Relaxed structures: RaMgPH

Biaxial strain was applied to RaMgPH in the (0001) plane. Positive strain is tensile. Indices refer to the conventional cell of the ordered crystal (P3m1). The atoms and the rest of the lattice relaxed, so that the only stress is the imposed one.

RaMgPH (P3m1), relaxed in rVV10+SOC (our DFT code):
{"group": "P3m1", "cell": {"a": 4.477, "c": 5.308}, "sites": [["H", "1b", "1/3", "2/3", 0.1063], ["Mg", "1b", "1/3", "2/3", 0.4654], ["P", "1c", "2/3", "1/3", 0.545], ["Ra", "1a", 0, 0, 0.9935]]}

RaMgPH (P3m1), relaxed in r2SCAN+D3(BJ) (our DFT code):
{"group": "P3m1", "cell": {"a": 4.449, "c": 5.237}, "sites": [["H", "1b", "1/3", "2/3", 0.1043], ["Mg", "1b", "1/3", "2/3", 0.4671], ["P", "1c", "2/3", "1/3", 0.5417], ["Ra", "1a", 0, 0, 0.9971]]}

RaMgPH (P3m1), relaxed in HSEsol (VASP):
{"group": "P3m1", "cell": {"a": 4.437, "c": 5.139}, "sites": [["H", "1b", "1/3", "2/3", 0.098], ["Mg", "1b", "1/3", "2/3", 0.4704], ["P", "1c", "2/3", "1/3", 0.5415], ["Ra", "1a", 0, 0, 0.0002]]}

RaMgPH (P3m1), -1% biaxial strain in the (0001) plane, relaxed in r2SCAN (our DFT code):
{"group": "P3m1", "cell": {"a": 4.423, "c": 5.35}, "sites": [["H", "1b", "1/3", "2/3", 0.1089], ["Mg", "1b", "1/3", "2/3", 0.4644], ["P", "1c", "2/3", "1/3", 0.5438], ["Ra", "1a", 0, 0, 0.9931]]}

RaMgPH (P3m1), -1% biaxial strain in the (0001) plane, relaxed in PBEsol (VASP):
{"group": "P3m1", "cell": {"a": 4.407, "c": 5.153}, "sites": [["H", "1b", "1/3", "2/3", 0.0973], ["Mg", "1b", "1/3", "2/3", 0.4712], ["P", "1c", "2/3", "1/3", 0.5416], ["Ra", "1a", 0, 0, 0.0001]]}

RaMgPH (P3m1), -1% biaxial strain in the (0001) plane, relaxed in rVV10+SOC (our DFT code):
{"group": "P3m1", "cell": {"a": 4.433, "c": 5.358}, "sites": [["H", "1b", "1/3", "2/3", 0.1086], ["Mg", "1b", "1/3", "2/3", 0.464], ["P", "1c", "2/3", "1/3", 0.5461], ["Ra", "1a", 0, 0, 0.9915]]}

RaMgPH (P3m1), -1% biaxial strain in the (0001) plane, relaxed in r2SCAN+D3(BJ) (our DFT code):
{"group": "P3m1", "cell": {"a": 4.404, "c": 5.288}, "sites": [["H", "1b", "1/3", "2/3", 0.1069], ["Mg", "1b", "1/3", "2/3", 0.4656], ["P", "1c", "2/3", "1/3", 0.5428], ["Ra", "1a", 0, 0, 0.9949]]}

RaMgPH (P3m1), -1% biaxial strain in the (0001) plane, relaxed in HSE06 (VASP):
{"group": "P3m1", "cell": {"a": 4.412, "c": 5.301}, "sites": [["H", "1b", "1/3", "2/3", 0.106], ["Mg", "1b", "1/3", "2/3", 0.4658], ["P", "1c", "2/3", "1/3", 0.5446], ["Ra", "1a", 0, 0, 0.9938]]}

RaMgPH (P3m1), -1% biaxial strain in the (0001) plane, relaxed in HSEsol (VASP):
{"group": "P3m1", "cell": {"a": 4.393, "c": 5.192}, "sites": [["H", "1b", "1/3", "2/3", 0.1009], ["Mg", "1b", "1/3", "2/3", 0.4686], ["P", "1c", "2/3", "1/3", 0.5427], ["Ra", "1a", 0, 0, 0.998]]}

RaMgPH (P3m1), -0.5% biaxial strain in the (0001) plane, relaxed in r2SCAN (our DFT code):
{"group": "P3m1", "cell": {"a": 4.445, "c": 5.325}, "sites": [["H", "1b", "1/3", "2/3", 0.1077], ["Mg", "1b", "1/3", "2/3", 0.4651], ["P", "1c", "2/3", "1/3", 0.5432], ["Ra", "1a", 0, 0, 0.9941]]}

RaMgPH (P3m1), -0.5% biaxial strain in the (0001) plane, relaxed in PBEsol (VASP):
{"group": "P3m1", "cell": {"a": 4.43, "c": 5.123}, "sites": [["H", "1b", "1/3", "2/3", 0.0956], ["Mg", "1b", "1/3", "2/3", 0.4723], ["P", "1c", "2/3", "1/3", 0.5411], ["Ra", "1a", 0, 0, 0.0011]]}

RaMgPH (P3m1), -0.5% biaxial strain in the (0001) plane, relaxed in rVV10+SOC (our DFT code):
{"group": "P3m1", "cell": {"a": 4.455, "c": 5.332}, "sites": [["H", "1b", "1/3", "2/3", 0.1073], ["Mg", "1b", "1/3", "2/3", 0.4647], ["P", "1c", "2/3", "1/3", 0.5455], ["Ra", "1a", 0, 0, 0.9926]]}

RaMgPH (P3m1), -0.5% biaxial strain in the (0001) plane, relaxed in r2SCAN+D3(BJ) (our DFT code):
{"group": "P3m1", "cell": {"a": 4.426, "c": 5.262}, "sites": [["H", "1b", "1/3", "2/3", 0.1056], ["Mg", "1b", "1/3", "2/3", 0.4664], ["P", "1c", "2/3", "1/3", 0.5423], ["Ra", "1a", 0, 0, 0.9959]]}

RaMgPH (P3m1), -0.5% biaxial strain in the (0001) plane, relaxed in HSE06 (VASP):
{"group": "P3m1", "cell": {"a": 4.434, "c": 5.275}, "sites": [["H", "1b", "1/3", "2/3", 0.1047], ["Mg", "1b", "1/3", "2/3", 0.4666], ["P", "1c", "2/3", "1/3", 0.544], ["Ra", "1a", 0, 0, 0.995]]}

RaMgPH (P3m1), -0.5% biaxial strain in the (0001) plane, relaxed in HSEsol (VASP):
{"group": "P3m1", "cell": {"a": 4.415, "c": 5.164}, "sites": [["H", "1b", "1/3", "2/3", 0.0993], ["Mg", "1b", "1/3", "2/3", 0.4696], ["P", "1c", "2/3", "1/3", 0.5421], ["Ra", "1a", 0, 0, 0.9992]]}

RaMgPH (P3m1), +0.5% biaxial strain in the (0001) plane, relaxed in r2SCAN (our DFT code):
{"group": "P3m1", "cell": {"a": 4.49, "c": 5.277}, "sites": [["H", "1b", "1/3", "2/3", 0.1054], ["Mg", "1b", "1/3", "2/3", 0.4664], ["P", "1c", "2/3", "1/3", 0.5423], ["Ra", "1a", 0, 0, 0.9961]]}

RaMgPH (P3m1), +0.5% biaxial strain in the (0001) plane, relaxed in PBEsol (VASP):
{"group": "P3m1", "cell": {"a": 4.474, "c": 5.062}, "sites": [["H", "1b", "1/3", "2/3", 0.0921], ["Mg", "1b", "1/3", "2/3", 0.4746], ["P", "1c", "2/3", "1/3", 0.5404], ["Ra", "1a", 0, 0, 0.0032]]}

RaMgPH (P3m1), +0.5% biaxial strain in the (0001) plane, relaxed in rVV10+SOC (our DFT code):
{"group": "P3m1", "cell": {"a": 4.5, "c": 5.279}, "sites": [["H", "1b", "1/3", "2/3", 0.1048], ["Mg", "1b", "1/3", "2/3", 0.4661], ["P", "1c", "2/3", "1/3", 0.5445], ["Ra", "1a", 0, 0, 0.9947]]}

RaMgPH (P3m1), +0.5% biaxial strain in the (0001) plane, relaxed in r2SCAN+D3(BJ) (our DFT code):
{"group": "P3m1", "cell": {"a": 4.471, "c": 5.212}, "sites": [["H", "1b", "1/3", "2/3", 0.103], ["Mg", "1b", "1/3", "2/3", 0.4679], ["P", "1c", "2/3", "1/3", 0.5413], ["Ra", "1a", 0, 0, 0.998]]}

RaMgPH (P3m1), +0.5% biaxial strain in the (0001) plane, relaxed in HSE06 (VASP):
{"group": "P3m1", "cell": {"a": 4.479, "c": 5.226}, "sites": [["H", "1b", "1/3", "2/3", 0.1021], ["Mg", "1b", "1/3", "2/3", 0.468], ["P", "1c", "2/3", "1/3", 0.5429], ["Ra", "1a", 0, 0, 0.9971]]}

RaMgPH (P3m1), +0.5% biaxial strain in the (0001) plane, relaxed in HSEsol (VASP):
{"group": "P3m1", "cell": {"a": 4.459, "c": 5.113}, "sites": [["H", "1b", "1/3", "2/3", 0.0964], ["Mg", "1b", "1/3", "2/3", 0.4714], ["P", "1c", "2/3", "1/3", 0.5411], ["Ra", "1a", 0, 0, 0.0012]]}

RaMgPH (P3m1), +1% biaxial strain in the (0001) plane, relaxed in r2SCAN (our DFT code):
{"group": "P3m1", "cell": {"a": 4.512, "c": 5.254}, "sites": [["H", "1b", "1/3", "2/3", 0.1042], ["Mg", "1b", "1/3", "2/3", 0.4671], ["P", "1c", "2/3", "1/3", 0.5419], ["Ra", "1a", 0, 0, 0.997]]}

RaMgPH (P3m1), +1% biaxial strain in the (0001) plane, relaxed in PBEsol (VASP):
{"group": "P3m1", "cell": {"a": 4.496, "c": 5.031}, "sites": [["H", "1b", "1/3", "2/3", 0.0903], ["Mg", "1b", "1/3", "2/3", 0.4758], ["P", "1c", "2/3", "1/3", 0.54], ["Ra", "1a", 0, 0, 0.0041]]}

RaMgPH (P3m1), +1% biaxial strain in the (0001) plane, relaxed in rVV10+SOC (our DFT code):
{"group": "P3m1", "cell": {"a": 4.523, "c": 5.254}, "sites": [["H", "1b", "1/3", "2/3", 0.1036], ["Mg", "1b", "1/3", "2/3", 0.4668], ["P", "1c", "2/3", "1/3", 0.5441], ["Ra", "1a", 0, 0, 0.9957]]}

RaMgPH (P3m1), +1% biaxial strain in the (0001) plane, relaxed in r2SCAN+D3(BJ) (our DFT code):
{"group": "P3m1", "cell": {"a": 4.493, "c": 5.188}, "sites": [["H", "1b", "1/3", "2/3", 0.1017], ["Mg", "1b", "1/3", "2/3", 0.4687], ["P", "1c", "2/3", "1/3", 0.5409], ["Ra", "1a", 0, 0, 0.9989]]}

RaMgPH (P3m1), +1% biaxial strain in the (0001) plane, relaxed in HSE06 (VASP):
{"group": "P3m1", "cell": {"a": 4.501, "c": 5.202}, "sites": [["H", "1b", "1/3", "2/3", 0.1009], ["Mg", "1b", "1/3", "2/3", 0.4688], ["P", "1c", "2/3", "1/3", 0.5424], ["Ra", "1a", 0, 0, 0.9981]]}

RaMgPH (P3m1), +1% biaxial strain in the (0001) plane, relaxed in HSEsol (VASP):
{"group": "P3m1", "cell": {"a": 4.482, "c": 5.086}, "sites": [["H", "1b", "1/3", "2/3", 0.0949], ["Mg", "1b", "1/3", "2/3", 0.4724], ["P", "1c", "2/3", "1/3", 0.5407], ["Ra", "1a", 0, 0, 0.0023]]}

RaMgPH (P3m1), +1% biaxial strain in the (0001) plane, other dimensions held, relaxed in r2SCAN (our DFT code):
{"group": "P3m1", "cell": {"a": 4.512, "c": 5.303}, "sites": [["H", "1b", "1/3", "2/3", 0.1063], ["Mg", "1b", "1/3", "2/3", 0.4658], ["P", "1c", "2/3", "1/3", 0.5427], ["Ra", "1a", 0, 0, 0.9954]]}

RaMgPH (P3m1), +1% biaxial strain in the (0001) plane, other dimensions held, relaxed in PBEsol (VASP):
{"group": "P3m1", "cell": {"a": 4.496, "c": 5.094}, "sites": [["H", "1b", "1/3", "2/3", 0.0934], ["Mg", "1b", "1/3", "2/3", 0.4737], ["P", "1c", "2/3", "1/3", 0.5409], ["Ra", "1a", 0, 0, 0.0022]]}

RaMgPH (P3m1), +1% biaxial strain in the (0001) plane, other dimensions held, relaxed in rVV10+SOC (our DFT code):
{"group": "P3m1", "cell": {"a": 4.523, "c": 5.303}, "sites": [["H", "1b", "1/3", "2/3", 0.1056], ["Mg", "1b", "1/3", "2/3", 0.4656], ["P", "1c", "2/3", "1/3", 0.5452], ["Ra", "1a", 0, 0, 0.9938]]}

RaMgPH (P3m1), +1% biaxial strain in the (0001) plane, other dimensions held, relaxed in r2SCAN+D3(BJ) (our DFT code):
{"group": "P3m1", "cell": {"a": 4.493, "c": 5.236}, "sites": [["H", "1b", "1/3", "2/3", 0.1037], ["Mg", "1b", "1/3", "2/3", 0.4674], ["P", "1c", "2/3", "1/3", 0.5417], ["Ra", "1a", 0, 0, 0.9974]]}

RaMgPH (P3m1), +1% biaxial strain in the (0001) plane, other dimensions held, relaxed in HSE06 (VASP):
{"group": "P3m1", "cell": {"a": 4.501, "c": 5.25}, "sites": [["H", "1b", "1/3", "2/3", 0.1029], ["Mg", "1b", "1/3", "2/3", 0.4675], ["P", "1c", "2/3", "1/3", 0.5433], ["Ra", "1a", 0, 0, 0.9965]]}

RaMgPH (P3m1), +1% biaxial strain in the (0001) plane, other dimensions held, relaxed in HSEsol (VASP):
{"group": "P3m1", "cell": {"a": 4.482, "c": 5.139}, "sites": [["H", "1b", "1/3", "2/3", 0.0972], ["Mg", "1b", "1/3", "2/3", 0.4708], ["P", "1c", "2/3", "1/3", 0.5414], ["Ra", "1a", 0, 0, 0.0008]]}
